Relaxed surfaces of ThTc3C (Pm-3m)

Miller indices refer to the conventional cell with roughly a = 4.2 Å. A slab's termination, or an adsorbate's site, needn't be the most stable one. Unless it was free, the lattice is the bulk crystal's, which may come from another functional.

A (111) slab (12 C, 36 Tc and 12 Th atoms), relaxed in r2SCAN+rVV10:
60
Lattice="5.9863 0 0 0 10.3685 0 0 0 30.2833" pbc="T T F"
C 0 0.06 8.5
Tc 1.697 0.909 9.033
Tc 4.289 0.909 9.033
Th 0 3.617 8.962
Th 2.993 8.484 8.952
Tc 0 8.539 9.053
Tc 1.492 6.078 9.191
Tc 4.495 6.078 9.191
Tc 2.993 3.459 9.284
C 0 6.86 10.337
C 2.993 1.782 10.448
Tc 1.403 2.625 11.423
Tc 4.584 2.625 11.423
Tc 1.515 7.825 11.423
Tc 4.471 7.825 11.423
Tc 2.993 10.295 11.379
Th 0 10.367 11.447
Tc 0 5.138 11.48
Th 2.993 5.215 11.533
C 2.993 8.635 12.706
C 0 3.46 12.759
Tc 0 1.713 13.916
Th 2.993 1.721 13.915
Tc 1.511 4.32 13.931
Tc 4.475 4.32 13.931
Th 0 6.915 13.943
Tc 2.993 6.905 13.913
Tc 1.496 9.51 13.905
Tc 4.49 9.51 13.905
C 0 10.357 15.126
C 2.993 5.196 15.157
Th 2.993 8.638 16.34
Tc 1.482 0.864 16.352
Tc 4.504 0.864 16.352
Th 0 3.463 16.369
Tc 2.993 3.471 16.368
Tc 1.497 6.043 16.378
Tc 4.489 6.043 16.378
Tc 0 8.648 16.371
C 2.993 1.724 17.524
C 0 6.918 17.577
Tc 2.993 0.046 18.803
Th 2.993 5.186 18.836
Th 0 10.338 18.75
Tc 1.591 2.56 18.861
Tc 4.396 2.56 18.861
Tc 0 5.258 18.904
Tc 1.478 7.728 18.86
Tc 4.508 7.728 18.86
C 0 3.402 19.835
C 2.993 8.692 19.946
Tc 0 1.726 20.999
Tc 1.501 9.474 21.092
Tc 4.485 9.474 21.092
Tc 2.993 7.013 21.23
Th 2.993 1.567 21.321
Tc 1.296 4.275 21.25
Tc 4.69 4.275 21.25
Th 0 7.069 21.331
C 2.993 5.124 21.783

A (111) slab (6 C, 18 Tc and 6 Th atoms), relaxed in r2SCAN+rVV10 with the first 10 atoms held:
30
Lattice="5.9863 0 0 2.9931 5.1842 0 0 0 29.0613" pbc="T T F"
C 2.993 1.728 12.698
Tc 1.497 0.864 13.92
Tc 4.49 0.864 13.92
Tc 2.993 3.456 13.92
Th 5.986 3.456 13.92
C 0 0 15.142
Th 2.993 1.728 16.364
Tc 5.986 1.728 16.364
Tc 4.49 4.32 16.364
Tc 7.483 4.32 16.364
C 0 0 8.31
Th 2.993 1.728 8.973
Tc 5.986 1.821 9.083
Tc 4.57 4.274 9.083
Tc 7.402 4.274 9.083
C 5.986 3.456 10.42
Tc 2.993 0.063 11.4
Tc 1.551 2.561 11.4
Tc 4.435 2.561 11.4
Th 0 0 11.465
C 5.986 3.456 17.59
Th 0 0 18.721
Tc 4.553 2.629 18.875
Tc 7.419 2.629 18.875
Tc 5.986 5.111 18.875
C 2.993 1.728 20.032
Tc 1.473 0.851 21.044
Tc 4.513 0.851 21.044
Tc 2.993 3.483 21.044
Th 5.986 3.456 21.494

A (110) slab (10 C, 30 Tc and 10 Th atoms), relaxed in r2SCAN+rVV10:
50
Lattice="5.9863 0 0 0 8.4658 0 0 0 30.5856" pbc="T T F"
Tc 1.886 6.111 8.083
Tc 4.343 6.657 8.332
Tc 3.412 0.48 9.075
Th 0.444 0.044 9.231
C 2.985 2.439 9.221
Th 5.815 4.086 9.191
Tc 2.862 4.379 9.341
C 2.71 7.15 9.673
Tc 1.479 2.142 10.735
Tc 4.482 6.334 10.703
Tc 4.559 2.035 10.758
Tc 1.353 6.158 10.835
Tc 5.867 4.155 12.199
Th 2.931 8.4 12.232
Tc 5.953 8.388 12.162
C 5.949 2.038 12.296
C 5.911 6.27 12.314
Th 2.935 4.145 12.369
Tc 1.441 2.024 13.742
Tc 4.431 2.047 13.77
Tc 1.45 6.292 13.779
Tc 4.428 6.293 13.774
C 2.932 2.037 15.252
Tc 2.92 4.155 15.261
Th 5.922 4.162 15.259
C 2.932 6.27 15.271
Tc 2.92 8.388 15.262
Th 5.922 8.395 15.265
Tc 1.45 2.059 16.744
Tc 4.428 2.06 16.749
Tc 1.441 6.257 16.781
Tc 4.431 6.28 16.753
C 5.911 2.037 18.209
C 5.949 6.271 18.227
Th 2.935 8.378 18.155
Th 2.931 4.167 18.291
Tc 5.867 8.387 18.324
Tc 5.953 4.155 18.361
Tc 1.353 1.925 19.688
Tc 4.482 2.102 19.82
Tc 4.559 6.268 19.765
Tc 1.479 6.375 19.788
C 2.71 2.917 20.85
Tc 2.862 0.146 21.183
Th 0.444 4.277 21.293
C 2.985 6.671 21.302
Th 5.815 8.319 21.332
Tc 3.412 4.713 21.448
Tc 4.343 2.424 22.192
Tc 1.886 1.878 22.44

A (100) slab (4 C, 12 Tc and 4 Th atoms), relaxed in r2SCAN+rVV10 with the first 10 atoms held:
20
Lattice="4.2329 0 0 0 4.2329 0 0 0 30.4352" pbc="T T F"
Th 0 0 12.043
Tc 2.116 2.116 12.043
Tc 2.116 0 14.159
Tc 0 2.116 14.159
C 2.116 2.116 14.159
Th 0 0 16.276
Tc 2.116 2.116 16.276
Tc 2.116 0 18.392
Tc 0 2.116 18.392
C 2.116 2.116 18.392
Th 0 0 7.787
Tc 2.116 2.116 7.959
Tc 2.116 0 9.829
Tc 0 2.116 9.829
C 2.116 2.116 9.988
Th 0 0 20.508
Tc 2.116 2.116 20.557
Tc 2.116 0 22.544
Tc 0 2.116 22.544
C 2.116 2.116 22.671

A (210) slab (12 C, 36 Tc and 12 Th atoms), relaxed in r2SCAN+rVV10:
60
Lattice="8.4658 0 0 0 9.4651 0 0 0 26.9781" pbc="T T F"
Tc 7.531 8.14 8.057
Tc 2.177 4.088 8.365
C 0.99 8.373 8.439
Th 0.167 1.461 8.527
Th 4.478 1.988 8.809
Tc 6.374 6.098 8.874
Tc 1.568 6.419 8.857
Tc 7.967 4.425 9.39
Tc 4.001 5.043 9.535
Tc 2.176 9.4 9.719
Tc 6.506 0.056 9.779
C 5.814 4.25 9.783
C 1.262 4.849 10.229
Tc 2.18 2.833 10.494
Th 4.306 7.681 10.502
Tc 6.629 2.682 10.736
Th 0.043 7.505 10.861
Tc 0.201 0.94 11.476
Tc 4.356 0.977 11.486
Tc 6.345 5.635 11.528
C 2.286 0.968 11.553
C 6.536 0.881 11.719
Tc 2.341 5.791 11.676
Th 4.372 3.759 12.524
Tc 2.258 8.541 12.513
Tc 6.459 8.475 12.535
Th 0.167 3.821 12.559
C 6.497 6.53 13.408
Tc 4.393 6.626 13.404
Tc 2.281 1.896 13.465
Tc 6.514 1.89 13.514
Tc 0.16 6.625 13.574
C 2.264 6.721 13.57
Tc 2.226 4.776 14.443
Th 4.4 9.43 14.419
Th 0.139 0.027 14.454
Tc 6.491 4.711 14.466
C 2.303 2.905 15.259
Tc 6.574 7.46 15.302
C 6.519 2.818 15.425
Tc 0.123 2.809 15.492
Tc 4.434 2.846 15.502
Tc 2.112 7.616 15.45
Th 4.276 5.746 16.118
Tc 2.396 1.104 16.242
Tc 6.413 0.953 16.484
Th 0.073 5.57 16.476
C 5.495 8.402 16.75
Tc 2.274 3.731 17.199
C 1.581 9.002 17.195
Tc 6.409 3.851 17.259
Tc 8.234 8.208 17.443
Tc 3.734 8.827 17.588
Tc 5.801 6.832 18.121
Tc 2.141 7.153 18.104
Th 0.245 1.798 18.169
Th 4.399 2.325 18.451
C 5.222 4.878 18.539
Tc 6.41 9.163 18.613
Tc 3.298 5.111 18.922

A (221) slab (16 C, 48 Tc and 16 Th atoms), relaxed in r2SCAN+rVV10:
80
Lattice="5.9863 0 0 0 17.9588 0 0 0 26.9078" pbc="T T F"
Tc 1.824 10.117 7.968
Tc 5.098 1.547 8.177
Th 5.772 8.421 8.227
Th 3.375 16.864 8.434
C 5.712 15.678 8.7
Tc 0.378 17.532 8.739
Tc 4.692 6.069 8.866
Tc 2.788 7.778 8.897
Tc 1.45 14.683 9.198
C 3.195 9.928 9.319
Tc 4.425 14.255 9.348
Tc 1.191 5.858 9.374
Th 2.59 3.037 9.704
Tc 2.736 11.974 9.746
C 0.33 1.556 9.824
Tc 5.582 3.441 9.761
Th 5.903 11.915 9.781
Tc 4.418 0.602 10.553
Tc 1.44 9.586 10.64
C 2.809 13.899 10.595
Tc 1.669 0.332 10.723
C 5.503 5.295 10.679
Tc 4.454 9.467 10.755
Tc 0.076 7.232 11.192
Tc 3.004 15.941 11.202
Th 5.925 15.91 11.427
Th 3.14 6.89 11.463
Tc 1.347 4.556 11.856
Tc 1.415 13.432 11.982
Tc 4.432 13.485 12.003
Tc 4.381 4.317 12.145
C 0.072 9.082 12.106
C 3.168 17.902 12.092
Tc 2.917 2.042 12.636
Th 5.959 2.03 12.721
Th 2.961 11.008 12.793
Tc 5.963 11.035 12.755
C 2.766 3.951 13.409
Tc 1.529 8.471 13.447
Tc 1.552 17.449 13.387
Tc 4.522 8.49 13.46
C 5.759 13.01 13.498
Tc 4.545 17.471 13.521
Th 5.955 5.953 14.115
Tc 2.97 5.926 14.153
Th 2.966 14.931 14.187
Tc 5.911 14.919 14.272
C 3.065 7.879 14.802
Tc 1.388 12.644 14.762
C 0.175 17.018 14.816
Tc 1.439 3.476 14.905
Tc 4.408 3.529 14.926
Tc 4.34 12.405 15.052
Th 0.147 10.071 15.445
Th 2.932 1.051 15.48
Tc 0.011 1.02 15.706
Tc 3.069 9.729 15.716
Tc 1.461 7.494 16.153
C 2.51 11.666 16.229
Tc 4.662 16.629 16.185
C 5.802 3.062 16.313
Tc 4.433 7.375 16.267
Tc 1.425 16.359 16.355
Th 2.91 5.046 17.127
Tc 2.589 13.52 17.146
C 3.323 15.405 17.083
Tc 5.729 4.987 17.162
Th 5.583 13.924 17.204
Tc 4.184 11.103 17.534
Tc 1.432 2.706 17.56
C 0.202 7.033 17.589
Tc 4.443 2.278 17.71
Tc 5.781 9.183 18.011
Tc 1.699 10.892 18.042
C 2.719 1.283 18.208
Tc 3.371 17.388 18.169
Th 0.381 0.097 18.474
Th 2.778 8.54 18.681
Tc 2.105 15.414 18.731
Tc 4.818 6.844 18.94

A (211) slab (12 C, 36 Tc and 12 Th atoms), relaxed in r2SCAN+rVV10:
60
Lattice="5.9863 0 0 0 14.6633 0 0 0 25.9885" pbc="T T F"
Tc 1.494 0.164 8.232
Tc 4.492 0.164 8.232
Th 0 2.405 8.34
Th 0 9.719 8.655
Tc 2.993 10.596 8.725
C 0 13.486 8.653
Tc 2.993 2.254 8.914
C 0 5.783 9.039
Tc 1.492 4.556 9.511
Tc 4.495 4.556 9.511
Tc 1.414 12.301 9.497
Tc 4.572 12.301 9.497
Th 2.993 7.318 10.144
Tc 0 7.308 10.271
Tc 0 0.156 10.488
C 2.993 3.497 10.549
C 2.993 11.119 10.594
Th 2.993 14.543 10.728
Tc 1.459 9.749 11.073
Tc 4.528 9.749 11.073
Tc 1.466 2.354 11.312
Tc 4.52 2.354 11.312
Tc 2.993 4.94 11.991
C 0 8.575 12.013
Th 0 4.871 12.06
Th 0 12.252 12.173
C 0 1.174 12.274
Tc 2.993 12.183 12.28
Tc 1.539 7.347 12.74
Tc 4.447 7.347 12.74
Tc 1.454 14.647 13.248
Tc 4.532 14.647 13.248
C 2.993 6.157 13.714
Tc 0 9.812 13.708
Th 2.993 9.743 13.816
Th 2.993 2.461 13.929
Tc 0 2.391 13.998
C 2.993 13.42 13.976
Tc 1.527 4.978 14.676
Tc 4.459 4.978 14.676
Tc 1.535 12.246 14.915
Tc 4.452 12.246 14.915
Th 0 7.452 15.26
C 0 3.835 15.439
C 0 10.876 15.394
Tc 2.993 7.176 15.5
Tc 2.993 0.024 15.717
Th 0 0.013 15.844
Tc 1.502 2.776 16.477
Tc 4.485 2.776 16.477
Tc 1.579 9.694 16.491
Tc 4.408 9.694 16.491
C 2.993 1.548 16.95
Tc 0 5.078 17.074
C 2.993 8.509 17.335
Tc 0 11.399 17.264
Th 2.993 12.276 17.333
Th 2.993 4.926 17.649
Tc 1.499 7.168 17.757
Tc 4.487 7.168 17.757

A (310) slab (16 C, 48 Tc and 16 Th atoms), relaxed in r2SCAN+rVV10:
80
Lattice="8.4658 0 0 0 13.3857 0 0 0 26.3285" pbc="T T F"
Tc 7.587 11.75 7.866
Th 0.024 5.599 7.986
Tc 1.947 9.87 8.526
C 0.975 11.722 8.466
Tc 6.435 9.784 8.56
Tc 2.813 3.842 8.787
Tc 5.733 3.794 8.797
Th 4.3 1.036 8.994
Th 0.073 1.298 9.012
C 6.302 7.834 9.068
C 2.124 7.936 9.062
Tc 4.226 8.073 9.215
Tc 8.425 8.165 9.205
Tc 2.183 6.029 9.735
Tc 6.286 5.97 9.76
Tc 6.448 12.647 9.808
Tc 2.099 12.662 9.811
Tc 0.039 4.015 10.272
Th 4.228 10.7 10.404
C 2.134 4 10.649
Th 8.442 10.665 10.644
C 6.447 3.941 10.677
Tc 4.293 3.832 10.762
Tc 6.324 1.898 10.944
Tc 2.202 1.947 10.957
Tc 2.125 8.721 11.128
Tc 6.3 8.687 11.151
Tc 4.267 0.004 11.728
Tc 0.029 0.085 11.687
C 6.388 13.341 11.776
C 2.155 13.38 11.758
Th 0.008 6.692 11.852
Th 4.231 6.735 11.901
Tc 2.147 11.387 12.471
Tc 6.321 11.369 12.496
Tc 2.155 4.697 12.566
Tc 6.332 4.704 12.572
Th 0.014 2.746 12.978
Tc 4.227 9.399 13.105
Tc 8.46 9.341 13.224
C 2.111 9.382 13.158
C 6.344 9.358 13.171
Th 4.247 2.608 13.35
Tc 2.099 0.65 13.756
Tc 6.388 0.658 13.763
Tc 2.088 7.371 13.833
Tc 6.38 7.353 13.857
Th 8.464 12.005 14.428
Th 4.241 12.048 14.476
Tc 0.034 5.35 14.601
Tc 4.262 5.27 14.642
C 2.155 5.399 14.552
C 6.388 5.36 14.571
Tc 6.358 10.019 15.2
Tc 2.067 10.053 15.178
Tc 6.435 3.408 15.372
Tc 2.091 3.456 15.384
Tc 0.06 1.522 15.567
C 2.214 1.413 15.651
C 6.367 1.355 15.679
Th 4.209 8.075 15.685
Th 8.461 8.04 15.924
Tc 4.272 1.34 16.057
Tc 2.215 6.092 16.52
Tc 6.332 6.078 16.517
Tc 6.416 12.711 16.594
Tc 2.053 12.77 16.569
Tc 4.193 10.575 17.124
Tc 8.459 10.667 17.114
Th 4.306 4.056 17.316
Th 0.067 4.318 17.334
C 6.357 10.804 17.267
C 2.069 10.906 17.26
Tc 7.046 1.513 17.541
Tc 1.5 1.56 17.532
Tc 6.18 8.87 17.802
Tc 2.202 8.956 17.768
C 5.208 7.018 17.863
Th 4.256 13.141 18.343
Tc 3.354 6.99 18.463

A (100) slab (16 C, 48 Tc and 16 Th atoms), relaxed in r2SCAN+rVV10:
80
Lattice="5.9863 0 0 0 11.9725 0 0 0 32.5517" pbc="T T F"
Th 0 0.187 7.805
Th 2.993 2.806 7.805
Tc 0 3.479 8.228
Tc 2.993 11.486 8.228
Tc 1.497 1.497 9.792
Tc 4.49 1.497 9.792
Tc 1.608 4.551 9.764
Tc 4.379 4.551 9.764
C 2.993 6.071 9.804
C 0 8.895 9.804
Tc 1.385 10.414 9.764
Tc 4.601 10.414 9.764
Tc 1.497 7.483 9.984
Tc 4.49 7.483 9.984
C 0 3.007 10.124
C 2.993 11.958 10.124
Th 2.993 3.015 12.046
Th 0 5.973 12.041
Tc 2.993 6.057 12.01
Tc 0 8.909 12.01
Th 2.993 8.993 12.041
Th 0 11.951 12.046
Tc 2.993 0.006 12.112
Tc 0 2.987 12.112
Tc 1.497 1.497 14.123
Tc 4.49 1.497 14.123
Tc 1.498 4.49 14.139
Tc 4.488 4.49 14.139
C 2.993 5.987 14.113
Tc 1.497 7.483 14.138
Tc 4.49 7.483 14.138
C 0 8.978 14.113
Tc 1.495 10.476 14.139
Tc 4.492 10.476 14.139
C 2.993 0.005 14.241
C 0 2.988 14.241
Tc 2.993 5.985 16.238
Tc 0 8.981 16.238
Tc 0 2.995 16.313
Th 2.993 2.995 16.28
Th 0 5.984 16.271
Th 2.993 8.981 16.271
Th 0 11.971 16.28
Tc 2.993 11.971 16.313
C 2.993 5.992 18.311
C 0 8.974 18.311
C 2.993 0.001 18.438
Tc 1.497 1.497 18.413
Tc 4.49 1.497 18.413
C 0 2.992 18.438
Tc 1.495 4.49 18.412
Tc 4.492 4.49 18.412
Tc 1.497 7.483 18.429
Tc 4.49 7.483 18.429
Tc 1.498 10.476 18.412
Tc 4.488 10.476 18.412
Tc 2.993 5.992 20.44
Tc 0 8.973 20.44
Tc 2.993 0.071 20.542
Tc 0 2.922 20.542
Th 2.993 3.007 20.511
Th 0 5.965 20.506
Th 2.993 9.001 20.506
Th 0 11.959 20.511
C 2.993 5.972 22.428
C 0 8.994 22.428
Tc 1.497 1.497 22.568
Tc 4.49 1.497 22.568
C 2.993 0.084 22.748
C 0 2.909 22.748
Tc 1.385 4.428 22.788
Tc 4.601 4.428 22.788
Tc 1.497 7.483 22.76
Tc 4.49 7.483 22.76
Tc 1.608 10.537 22.788
Tc 4.379 10.537 22.788
Tc 2.993 5.5 24.324
Tc 0 9.466 24.324
Th 0 6.173 24.747
Th 2.993 8.792 24.747
